Relaxed structures from a DFT study of a free-standing 1.48 nm diameter [100] nanowire of Pt (Fm-3m); 45 atoms per repeat

They can include metastable forms, forms that only their symmetry keeps from distorting, and reference structures, such as a clean host or a free molecule. Many lattices were held, and may come from another functional.

A wire (45 Pt atoms), relaxed in PBEsol:
45
Lattice="3.9171 0 0 0 25.1 0 0 -12.55 21.7372" pbc="T F F"
Pt 1.959 4.839 4.171
Pt 1.959 7.711 4.171
Pt 0 6.275 5.21
Pt 0 3.516 5.427
Pt 0 9.034 5.427
Pt 1.959 2.195 6.789
Pt 1.959 4.928 6.773
Pt 1.959 7.622 6.773
Pt 1.959 10.355 6.789
Pt 0 0.833 8.11
Pt 0 3.539 8.132
Pt 0 6.275 8.113
Pt 0 9.011 8.132
Pt 0 11.717 8.11
Pt 1.959 -0.423 9.433
Pt 1.959 12.973 9.433
Pt 1.959 2.18 9.521
Pt 1.959 4.898 9.491
Pt 1.959 7.652 9.491
Pt 1.959 10.37 9.521
Pt 0 0.616 10.869
Pt 0 3.52 10.869
Pt 0 6.275 10.869
Pt 0 9.03 10.869
Pt 0 11.934 10.869
Pt 1.959 2.18 12.216
Pt 1.959 4.898 12.246
Pt 1.959 7.652 12.246
Pt 1.959 10.37 12.216
Pt 1.959 -0.423 12.304
Pt 1.959 12.973 12.304
Pt 0 0.833 13.627
Pt 0 3.539 13.605
Pt 0 6.275 13.624
Pt 0 9.011 13.605
Pt 0 11.717 13.627
Pt 1.959 2.195 14.948
Pt 1.959 10.355 14.948
Pt 1.959 4.928 14.964
Pt 1.959 7.622 14.964
Pt 0 3.516 16.31
Pt 0 9.034 16.31
Pt 0 6.275 16.528
Pt 1.959 4.839 17.566
Pt 1.959 7.711 17.566
